Relaxed surfaces of RhCoFe2 (Fm-3m)

Miller indices refer to the conventional cell with roughly a = 5.8 Å. A slab's termination, or an adsorbate's site, needn't be the most stable one. Unless it was free, the lattice is the bulk crystal's, which may come from another functional.

A (110) slab (5 Co, 10 Fe and 5 Rh atoms, net moment 45.5 μB), relaxed in r2SCAN:
20
Lattice="4.1384 0 0 0 5.8526 0 0 0 22.6169" pbc="T T F"
Fe 2.069 1.499 7.128
Fe 2.069 4.354 7.128
Rh 0 0 7.248
Co 0 2.926 7.345
Co 2.069 0 9.242
Fe 0 1.455 9.225
Rh 2.069 2.926 9.249
Fe 0 4.397 9.225
Rh 0 0 11.308
Fe 2.069 1.461 11.308
Co 0 2.926 11.308
Fe 2.069 4.392 11.308
Co 2.069 0 13.375
Fe 0 1.455 13.392
Rh 2.069 2.926 13.368
Fe 0 4.397 13.392
Co 0 2.926 15.271
Rh 0 0 15.368
Fe 2.069 1.499 15.489
Fe 2.069 4.354 15.489

A (331) slab (16 Co, 32 Fe and 16 Rh atoms, net moment 147.1 μB), relaxed in r2SCAN:
64
Lattice="4.1384 0 0 0 18.039 0 0 0 25.0815" pbc="T T F"
Co 0 2.694 7.375
Fe 2.069 1.264 7.595
Fe 0 10.328 7.615
Rh 2.069 8.958 7.949
Rh 0 17.965 7.978
Fe 0 7.496 8.138
Fe 2.069 16.527 8.173
Co 2.069 6.183 8.661
Co 0 15.206 8.725
Fe 0 4.788 8.783
Fe 2.069 13.801 8.802
Rh 2.069 3.332 9.093
Rh 0 12.364 9.217
Fe 2.069 10.977 9.371
Fe 0 1.877 9.532
Co 2.069 0.444 9.901
Co 0 9.486 9.858
Fe 2.069 8.074 10.185
Fe 0 17.073 10.241
Rh 0 6.644 10.525
Rh 2.069 15.658 10.571
Fe 2.069 5.199 10.822
Fe 0 14.231 10.894
Co 0 3.796 11.178
Co 2.069 12.828 11.205
Fe 2.069 2.386 11.492
Fe 0 11.403 11.512
Rh 2.069 9.994 11.832
Rh 0 0.959 11.898
Fe 0 8.559 12.187
Fe 2.069 17.571 12.237
Co 2.069 7.121 12.512
Co 0 16.14 12.569
Fe 0 5.69 12.845
Fe 2.069 14.702 12.895
Rh 2.069 4.263 13.184
Rh 0 13.267 13.25
Fe 0 2.836 13.589
Fe 2.069 11.858 13.57
Co 2.069 1.426 13.903
Co 0 10.433 13.877
Fe 2.069 9.029 14.188
Fe 0 0.023 14.26
Rh 0 7.603 14.511
Rh 2.069 16.616 14.556
Fe 2.069 6.188 14.841
Fe 0 15.187 14.897
Co 0 4.777 15.181
Co 2.069 13.775 15.224
Fe 2.069 3.345 15.549
Fe 0 12.284 15.71
Rh 2.069 10.896 15.864
Rh 0 1.889 15.989
Fe 2.069 0.434 16.299
Fe 0 9.459 16.28
Co 2.069 8.055 16.356
Co 0 17.078 16.421
Fe 0 6.734 16.909
Fe 2.069 15.765 16.943
Rh 2.069 5.295 17.103
Rh 0 14.303 17.132
Fe 0 3.958 17.486
Fe 2.069 12.933 17.466
Co 2.069 2.528 17.706

A (111) slab (4 Co, 8 Fe and 4 Rh atoms, net moment 37 μB), relaxed in r2SCAN with the first 6 atoms held:
16
Lattice="4.1384 0 0 -2.0692 3.584 0 0 0 27.0113" pbc="T T F"
Fe 2.069 1.195 11.394
Co 0 0 12.239
Fe 0 2.389 13.083
Rh 2.069 1.195 13.928
Fe 0 0 14.773
Co 0 2.389 15.618
Rh 0 0 7.29
Fe 0 2.389 8.023
Co 2.069 1.195 8.879
Fe 0 0 9.673
Rh 0 2.389 10.561
Fe 2.069 1.195 16.47
Rh 0 0 17.289
Fe 0 2.389 18.35
Co 2.069 1.195 18.886
Fe 0 0 19.699

A (211) slab (9 Co, 18 Fe and 9 Rh atoms, net moment 83.1 μB), relaxed in r2SCAN:
36
Lattice="4.1384 0 0 0 10.1371 0 0 0 23.8973" pbc="T T F"
Fe 0 4.275 7.241
Rh 0 6.839 7.3
Fe 0 9.412 7.253
Co 0 1.723 7.425
Fe 2.069 0.808 8.257
Rh 2.069 3.397 8.324
Fe 2.069 5.921 8.271
Co 2.069 8.485 8.399
Rh 0 0.008 9.6
Fe 0 2.535 9.574
Co 0 5.065 9.552
Fe 0 7.611 9.555
Fe 2.069 4.205 10.72
Rh 2.069 6.746 10.737
Co 2.069 1.688 10.771
Fe 2.069 9.298 10.756
Rh 0 3.379 11.949
Fe 0 5.905 11.928
Co 0 8.448 11.949
Fe 0 0.853 11.969
Co 2.069 5.07 13.126
Fe 2.069 7.597 13.141
Rh 2.069 0.012 13.161
Fe 2.069 2.553 13.177
Co 0 1.693 14.345
Fe 0 4.223 14.323
Rh 0 6.75 14.297
Fe 0 9.284 14.342
Co 2.069 8.411 15.498
Fe 2.069 0.837 15.627
Rh 2.069 3.361 15.574
Fe 2.069 5.95 15.641
Co 0 5.036 16.473
Fe 0 7.483 16.644
Rh 0 10.056 16.597
Fe 0 2.483 16.657
